Relaxed structures from a DFT study of interstitial C at the Lomer edge dislocation in Si (Fd-3m)

They can include metastable forms and reference structures, such as a clean host or a free molecule. Learned potentials proposed many of the starting structures, and made any amorphous part.

The defect in the dipole's cell (CSi560, charge -2), relaxed in r2SCAN:
561
Lattice="19.118 -19.3038 -1.9265 19.1181 19.3038 1.9234 0 0 15.3992" pbc="T T T"
Si 19.197 -17.244 -0.002
Si 21.215 -15.861 -0.004
Si 17.384 -15.838 -0.002
Si 15.901 -11.668 -0.003
Si 19.634 -11.728 -0.003
Si 23.474 -11.726 -0.004
Si 12.123 -11.561 0.001
Si 25.454 -10.362 -0.005
Si 14.048 -10.292 -0.001
Si 17.792 -10.301 -0.003
Si 21.559 -10.333 -0.004
Si 8.282 -6.471 -0.001
Si 12.125 -6.471 -0.002
Si 15.844 -6.298 -0.003
Si 19.569 -6.153 0.008
Si 23.407 -6.151 -0.002
Si 31.295 -6.062 -0.019
Si 27.356 -6.039 -0.005
Si 10.203 -5.237 -0.002
Si 6.498 -5.022 -0.001
Si 13.909 -5.018 -0.002
Si 17.598 -4.8 -0.003
Si 21.433 -4.744 0.018
Si 25.295 -4.726 0.004
Si 33.342 -4.742 -0.006
Si 29.346 -4.618 -0.029
Si 9.013 -1.242 -0.002
Si 11.396 -1.239 -0.002
Si 5.416 -0.763 -0.001
Si 14.988 -0.76 -0.004
Si 1.543 -0.705 -0.001
Si 18.848 -0.697 -0.003
Si 22.707 -0.663 -0.011
Si 35.905 -0.663 -0.003
Si 26.66 -0.564 0.025
Si 31.961 -0.543 -0.004
Si 24.5 0.772 0.145
Si 27.183 -2.022 1.842
Si 18.852 -18.59 1.923
Si 17.578 -14.48 1.922
Si 21.395 -14.49 1.922
Si 19.532 -13.099 1.921
Si 23.398 -13.13 1.92
Si 15.826 -12.984 1.922
Si 10.195 -9.017 1.925
Si 14.059 -9.004 1.924
Si 17.803 -8.961 1.923
Si 21.567 -8.94 1.922
Si 25.457 -8.926 1.92
Si 29.318 -8.931 1.919
Si 8.266 -7.747 1.925
Si 12.129 -7.748 1.924
Si 15.904 -7.612 1.924
Si 23.487 -7.553 1.923
Si 19.652 -7.535 1.924
Si 27.39 -7.486 1.918
Si 10.207 -3.989 1.923
Si 6.592 -3.72 1.924
Si 13.822 -3.713 1.922
Si 17.414 -3.442 1.92
Si 25.18 -3.317 1.929
Si 33.477 -3.346 1.921
Si 29.38 -3.188 1.886
Si 8.515 -2.477 1.923
Si 11.895 -2.473 1.924
Si 4.993 -2.097 1.924
Si 15.423 -2.09 1.922
Si 19.218 -2.025 1.928
Si 35.577 -2.02 1.922
Si 31.584 -1.906 1.915
Si 7.942 1.898 1.923
Si 12.437 1.901 1.922
Si 3.939 2.026 1.923
Si 16.414 2.043 1.916
Si 20.213 2.132 1.888
Si 34.513 2.102 1.923
Si 27.589 2.416 1.943
Si 30.993 2.481 1.922
Si 10.193 3.114 1.921
Si 6.045 3.345 1.923
Si 14.325 3.353 1.922
Si 18.229 3.484 1.901
Si 22.058 3.489 1.945
Si 32.917 3.729 1.919
Si 29.268 3.959 1.936
Si 8.257 7.487 1.922
Si 12.124 7.486 1.921
Si 16.023 7.581 1.919
Si 19.853 7.587 1.914
Si 23.607 7.621 1.927
Si 27.373 7.74 1.922
Si 10.195 8.927 1.92
Si 14.052 8.937 1.919
Si 17.937 8.975 1.918
Si 21.717 8.986 1.923
Si 25.451 9.008 1.924
Si 29.307 9.006 1.921
Si 23.687 12.995 1.923
Si 16.115 13.14 1.922
Si 19.981 13.111 1.923
Si 18.117 14.5 1.923
Si 21.934 14.489 1.923
Si 21.268 -3.348 1.953
Si 23.102 -1.883 1.975
Si 25.633 3.626 2
Si 23.965 2.043 2.187
Si 19.194 -17.243 3.848
Si 21.213 -15.862 3.847
Si 17.381 -15.838 3.846
Si 15.901 -11.669 3.847
Si 19.634 -11.729 3.846
Si 23.475 -11.727 3.845
Si 12.122 -11.561 3.847
Si 25.455 -10.363 3.845
Si 14.048 -10.293 3.847
Si 17.793 -10.303 3.846
Si 21.56 -10.335 3.845
Si 12.128 -6.469 3.849
Si 15.85 -6.293 3.848
Si 19.57 -6.158 3.846
Si 23.422 -6.146 3.845
Si 31.3 -6.061 3.845
Si 27.372 -6.043 3.841
Si 10.206 -5.236 3.849
Si 6.499 -5.022 3.85
Si 13.913 -5.016 3.848
Si 17.607 -4.795 3.847
Si 21.438 -4.757 3.846
Si 25.327 -4.732 3.846
Si 33.349 -4.743 3.848
Si 29.355 -4.61 3.846
Si 9.01 -1.244 3.848
Si 11.392 -1.239 3.849
Si 5.416 -0.763 3.849
Si 14.974 -0.758 3.847
Si 1.545 -0.705 3.85
Si 18.783 -0.697 3.844
Si 35.908 -0.665 3.847
Si 31.964 -0.559 3.849
Si 22.597 -0.318 3.777
Si 7.551 0.546 3.849
Si 12.839 0.557 3.848
Si 3.608 0.671 3.849
Si 16.756 0.7 3.845
Si 20.469 0.845 3.835
Si 34.094 0.762 3.847
Si 28.149 1.168 3.846
Si 10.189 4.577 3.847
Si 6.171 4.745 3.847
Si 14.199 4.75 3.847
Si 18.07 4.832 3.844
Si 21.852 4.873 3.839
Si 33.015 5.029 3.846
Si 29.294 5.224 3.849
Si 8.232 6.041 3.847
Si 12.147 6.046 3.847
Si 16.084 6.187 3.847
Si 19.921 6.241 3.844
Si 23.661 6.304 3.85
Si 31.218 6.461 3.848
Si 21.724 10.322 3.849
Si 25.459 10.293 3.849
Si 14.061 10.367 3.845
Si 17.951 10.356 3.849
Si 16.036 11.74 3.848
Si 19.88 11.744 3.849
Si 23.616 11.682 3.848
Si 12.143 11.809 3.842
Si 22.125 15.846 3.849
Si 18.3 15.87 3.849
Si 20.315 17.254 3.848
Si 8.284 -6.471 3.85
Si 27.05 -0.86 3.851
C 23.891 1.117 3.875
Si 30.527 1.246 3.85
Si 25.6 5.022 3.854
Si 27.381 6.472 3.85
Si 25.014 -0.15 4.69
Si 23.861 2.128 5.558
Si 21.367 -3.293 5.702
Si 23.265 -1.796 5.667
Si 25.611 3.626 5.709
Si 18.851 -18.589 5.773
Si 17.576 -14.48 5.771
Si 21.395 -14.489 5.771
Si 19.531 -13.099 5.77
Si 23.398 -13.129 5.771
Si 15.824 -12.984 5.772
Si 10.197 -9.016 5.776
Si 14.058 -9.005 5.771
Si 17.803 -8.961 5.77
Si 21.568 -8.939 5.767
Si 25.458 -8.926 5.77
Si 29.317 -8.929 5.773
Si 8.266 -7.749 5.774
Si 12.13 -7.747 5.774
Si 15.904 -7.613 5.77
Si 23.488 -7.553 5.766
Si 19.653 -7.536 5.764
Si 27.39 -7.483 5.772
Si 10.214 -3.989 5.774
Si 6.596 -3.721 5.775
Si 13.834 -3.711 5.773
Si 17.447 -3.431 5.768
Si 25.266 -3.36 5.783
Si 33.492 -3.349 5.777
Si 29.432 -3.218 5.82
Si 8.52 -2.478 5.774
Si 11.904 -2.472 5.773
Si 4.997 -2.098 5.775
Si 15.441 -2.09 5.771
Si 27.282 -2.054 5.848
Si 19.266 -2.016 5.752
Si 35.585 -2.021 5.774
Si 31.604 -1.913 5.783
Si 7.941 1.899 5.773
Si 12.434 1.902 5.773
Si 3.938 2.026 5.774
Si 16.405 2.043 5.774
Si 20.202 2.122 5.794
Si 34.507 2.103 5.771
Si 27.565 2.404 5.752
Si 30.982 2.486 5.775
Si 10.191 3.114 5.774
Si 6.044 3.346 5.772
Si 14.32 3.354 5.773
Si 18.22 3.481 5.783
Si 21.983 3.557 5.777
Si 32.908 3.73 5.773
Si 29.247 3.954 5.759
Si 8.258 7.487 5.773
Si 12.125 7.486 5.774
Si 16.023 7.582 5.775
Si 19.855 7.584 5.781
Si 23.604 7.621 5.772
Si 27.372 7.739 5.778
Si 10.196 8.928 5.774
Si 14.052 8.939 5.774
Si 17.939 8.973 5.778
Si 21.716 8.986 5.774
Si 25.451 9.007 5.774
Si 29.306 9.006 5.776
Si 23.688 12.995 5.774
Si 16.119 13.138 5.775
Si 19.983 13.11 5.775
Si 18.12 14.5 5.774
Si 21.936 14.489 5.774
Si 24.516 0.783 7.514
Si 21.47 -4.724 7.641
Si 26.669 -0.578 7.65
Si 19.198 -17.243 7.698
Si 21.216 -15.861 7.697
Si 17.387 -15.836 7.697
Si 15.899 -11.669 7.697
Si 19.634 -11.728 7.694
Si 23.474 -11.725 7.695
Si 12.117 -11.567 7.691
Si 25.455 -10.361 7.696
Si 14.043 -10.297 7.693
Si 17.791 -10.303 7.694
Si 21.56 -10.333 7.693
Si 8.285 -6.474 7.7
Si 12.128 -6.473 7.701
Si 15.853 -6.295 7.693
Si 23.423 -6.153 7.691
Si 19.593 -6.134 7.666
Si 27.378 -6.056 7.709
Si 31.308 -6.071 7.719
Si 10.207 -5.238 7.698
Si 6.5 -5.024 7.7
Si 13.914 -5.019 7.697
Si 17.611 -4.797 7.687
Si 25.329 -4.751 7.704
Si 33.35 -4.743 7.705
Si 29.367 -4.634 7.737
Si 9.016 -1.24 7.697
Si 11.4 -1.238 7.698
Si 5.417 -0.762 7.7
Si 14.995 -0.759 7.694
Si 1.544 -0.704 7.7
Si 18.865 -0.692 7.684
Si 35.905 -0.662 7.698
Si 22.717 -0.636 7.677
Si 31.962 -0.543 7.701
Si 7.553 0.547 7.698
Si 12.854 0.555 7.696
Si 3.608 0.671 7.699
Si 16.791 0.692 7.692
Si 20.657 0.749 7.687
Si 34.094 0.769 7.698
Si 28.106 1.222 7.699
Si 30.491 1.238 7.692
Si 10.19 4.578 7.699
Si 6.171 4.745 7.698
Si 14.203 4.749 7.7
Si 18.072 4.834 7.71
Si 21.876 4.851 7.727
Si 25.557 4.948 7.657
Si 33.011 5.029 7.698
Si 29.284 5.213 7.682
Si 8.233 6.042 7.699
Si 12.15 6.044 7.7
Si 16.085 6.19 7.705
Si 19.936 6.224 7.712
Si 23.664 6.298 7.692
Si 27.344 6.42 7.675
Si 31.209 6.456 7.689
Si 21.725 10.321 7.7
Si 25.459 10.291 7.699
Si 14.061 10.366 7.702
Si 17.951 10.357 7.705
Si 16.037 11.74 7.703
Si 19.881 11.744 7.701
Si 23.616 11.681 7.699
Si 12.143 11.81 7.704
Si 22.129 15.845 7.699
Si 18.307 15.869 7.7
Si 20.32 17.253 7.698
Si 18.85 -18.588 9.623
Si 17.581 -14.477 9.622
Si 21.397 -14.489 9.621
Si 19.534 -13.096 9.62
Si 23.4 -13.129 9.62
Si 15.827 -12.984 9.622
Si 10.185 -9.039 9.623
Si 14.055 -9.01 9.62
Si 17.809 -8.952 9.609
Si 21.564 -8.938 9.616
Si 25.455 -8.927 9.622
Si 29.318 -8.933 9.629
Si 8.267 -7.753 9.624
Si 12.12 -7.762 9.621
Si 15.902 -7.615 9.617
Si 23.485 -7.555 9.616
Si 19.659 -7.519 9.597
Si 27.392 -7.493 9.631
Si 10.206 -3.99 9.623
Si 6.593 -3.718 9.623
Si 13.823 -3.714 9.621
Si 17.414 -3.444 9.614
Si 21.245 -3.407 9.601
Si 25.174 -3.34 9.618
Si 33.465 -3.337 9.624
Si 29.317 -3.117 9.623
Si 8.517 -2.475 9.622
Si 11.896 -2.475 9.623
Si 4.993 -2.097 9.624
Si 15.424 -2.093 9.618
Si 19.225 -2.037 9.607
Si 23.088 -1.995 9.595
Si 35.572 -2.017 9.623
Si 27.059 -1.889 9.612
Si 31.567 -1.895 9.625
Si 7.945 1.899 9.623
Si 12.45 1.9 9.622
Si 3.941 2.026 9.624
Si 16.442 2.035 9.62
Si 20.29 2.075 9.618
Si 24.069 2.08 9.56
Si 34.517 2.105 9.622
Si 27.598 2.464 9.617
Si 30.989 2.475 9.619
Si 10.199 3.114 9.623
Si 6.048 3.346 9.623
Si 14.343 3.349 9.623
Si 18.28 3.451 9.622
Si 22.105 3.472 9.63
Si 25.666 3.698 9.617
Si 32.914 3.723 9.621
Si 29.289 3.979 9.617
Si 8.257 7.487 9.624
Si 12.126 7.487 9.625
Si 16.024 7.582 9.63
Si 19.862 7.578 9.637
Si 23.611 7.612 9.621
Si 27.359 7.709 9.606
Si 10.196 8.928 9.626
Si 14.053 8.939 9.63
Si 17.943 8.969 9.632
Si 21.722 8.98 9.623
Si 25.453 9.001 9.622
Si 29.293 8.987 9.613
Si 23.69 12.993 9.625
Si 16.121 13.139 9.629
Si 19.985 13.11 9.627
Si 18.122 14.499 9.626
Si 21.937 14.488 9.625
Si 19.199 -17.243 11.547
Si 21.217 -15.861 11.546
Si 17.389 -15.835 11.547
Si 15.906 -11.661 11.544
Si 19.634 -11.726 11.545
Si 23.473 -11.725 11.545
Si 25.453 -10.362 11.546
Si 14.046 -10.295 11.548
Si 17.799 -10.291 11.541
Si 21.558 -10.331 11.543
Si 8.281 -6.474 11.548
Si 12.122 -6.476 11.542
Si 15.841 -6.3 11.543
Si 19.554 -6.173 11.539
Si 23.405 -6.158 11.543
Si 27.354 -6.037 11.547
Si 31.276 -6.038 11.549
Si 10.202 -5.238 11.547
Si 6.498 -5.022 11.547
Si 13.906 -5.022 11.543
Si 17.596 -4.802 11.541
Si 21.415 -4.779 11.533
Si 25.298 -4.734 11.545
Si 33.336 -4.736 11.548
Si 29.316 -4.573 11.549
Si 9.014 -1.241 11.547
Si 11.398 -1.239 11.547
Si 5.416 -0.762 11.549
Si 14.993 -0.76 11.544
Si 1.543 -0.704 11.549
Si 18.857 -0.703 11.539
Si 22.724 -0.666 11.531
Si 35.903 -0.661 11.547
Si 26.645 -0.549 11.548
Si 31.956 -0.541 11.548
Si 7.553 0.547 11.548
Si 12.854 0.553 11.546
Si 3.607 0.672 11.549
Si 16.793 0.684 11.543
Si 20.659 0.728 11.538
Si 34.093 0.77 11.547
Si 28.106 1.238 11.546
Si 30.491 1.244 11.547
Si 10.194 4.577 11.547
Si 6.173 4.745 11.547
Si 14.213 4.747 11.547
Si 18.1 4.815 11.547
Si 25.592 5.003 11.547
Si 33.015 5.027 11.546
Si 29.301 5.227 11.545
Si 8.235 6.041 11.548
Si 12.156 6.041 11.548
Si 16.104 6.175 11.548
Si 27.374 6.455 11.549
Si 31.222 6.466 11.545
Si 25.462 10.284 11.549
Si 23.62 11.676 11.549
Si 22.124 15.847 11.549
Si 18.296 15.873 11.549
Si 20.314 17.254 11.548
Si 12.12 -11.566 11.552
Si 24.514 0.781 11.553
Si 21.915 4.816 11.559
Si 19.966 6.202 11.557
Si 23.672 6.304 11.551
Si 21.73 10.314 11.551
Si 14.062 10.367 11.556
Si 17.953 10.357 11.554
Si 16.038 11.739 11.554
Si 19.885 11.74 11.551
Si 12.145 11.803 11.564
Si 18.85 -18.589 13.472
Si 17.579 -14.478 13.472
Si 21.396 -14.489 13.471
Si 19.532 -13.097 13.471
Si 23.398 -13.129 13.47
Si 15.828 -12.98 13.469
Si 10.197 -9.016 13.472
Si 14.057 -9.006 13.472
Si 17.804 -8.958 13.474
Si 21.562 -8.941 13.47
Si 25.452 -8.925 13.47
Si 29.312 -8.927 13.469
Si 8.266 -7.748 13.474
Si 12.129 -7.748 13.471
Si 15.902 -7.613 13.471
Si 23.479 -7.554 13.471
Si 19.653 -7.529 13.476
Si 27.382 -7.482 13.47
Si 10.204 -3.99 13.472
Si 6.591 -3.72 13.473
Si 13.818 -3.718 13.47
Si 17.406 -3.447 13.468
Si 21.23 -3.414 13.466
Si 25.161 -3.339 13.471
Si 33.463 -3.338 13.472
Si 29.31 -3.114 13.474
Si 8.515 -2.476 13.472
Si 11.893 -2.475 13.472
Si 4.992 -2.097 13.473
Si 15.417 -2.094 13.469
Si 19.215 -2.039 13.47
Si 23.071 -2.005 13.461
Si 35.57 -2.017 13.471
Si 27.049 -1.892 13.479
Si 31.565 -1.895 13.472
Si 7.945 1.898 13.472
Si 12.45 1.9 13.471
Si 3.941 2.027 13.473
Si 16.441 2.034 13.468
Si 20.294 2.066 13.468
Si 24.095 2.087 13.541
Si 34.519 2.105 13.471
Si 27.609 2.469 13.475
Si 30.994 2.476 13.473
Si 10.199 3.114 13.471
Si 6.048 3.346 13.472
Si 14.343 3.35 13.472
Si 18.283 3.447 13.469
Si 22.112 3.461 13.49
Si 25.684 3.711 13.485
Si 32.917 3.724 13.472
Si 29.298 3.984 13.475
Si 8.257 7.486 13.473
Si 12.128 7.483 13.474
Si 16.027 7.579 13.467
Si 19.868 7.572 13.476
Si 23.614 7.61 13.482
Si 27.362 7.709 13.492
Si 10.198 8.922 13.476
Si 14.057 8.932 13.471
Si 17.948 8.965 13.475
Si 21.725 8.978 13.478
Si 25.456 9 13.477
Si 29.296 8.988 13.481
Si 23.687 12.995 13.471
Si 16.11 13.145 13.474
Si 19.98 13.112 13.473
Si 18.115 14.501 13.473
Si 21.934 14.489 13.473
Si 7.552 0.546 15.397
Si 12.85 0.554 15.397
Si 3.607 0.671 15.398
Si 16.784 0.69 15.395
Si 20.642 0.742 15.402
Si 34.095 0.769 15.396
Si 28.11 1.229 15.397
Si 30.495 1.242 15.399
Si 10.191 4.577 15.396
Si 6.171 4.745 15.397
Si 14.206 4.748 15.395
Si 18.076 4.835 15.379
Si 21.9 4.822 15.407
Si 33.017 5.032 15.394
Si 29.293 5.216 15.411
Si 8.233 6.04 15.396
Si 12.152 6.041 15.396
Si 16.089 6.188 15.389
Si 19.953 6.207 15.399
Si 23.67 6.293 15.411
Si 27.352 6.422 15.424
Si 31.215 6.46 15.403
Si 21.726 10.322 15.398
Si 25.459 10.292 15.398
Si 14.06 10.366 15.391
Si 17.948 10.36 15.394
Si 16.033 11.742 15.395
Si 19.88 11.744 15.398
Si 23.616 11.682 15.397
Si 12.141 11.807 15.388
Si 22.123 15.846 15.398
Si 18.295 15.872 15.398
Si 20.313 17.254 15.397
Si 25.567 4.95 15.45
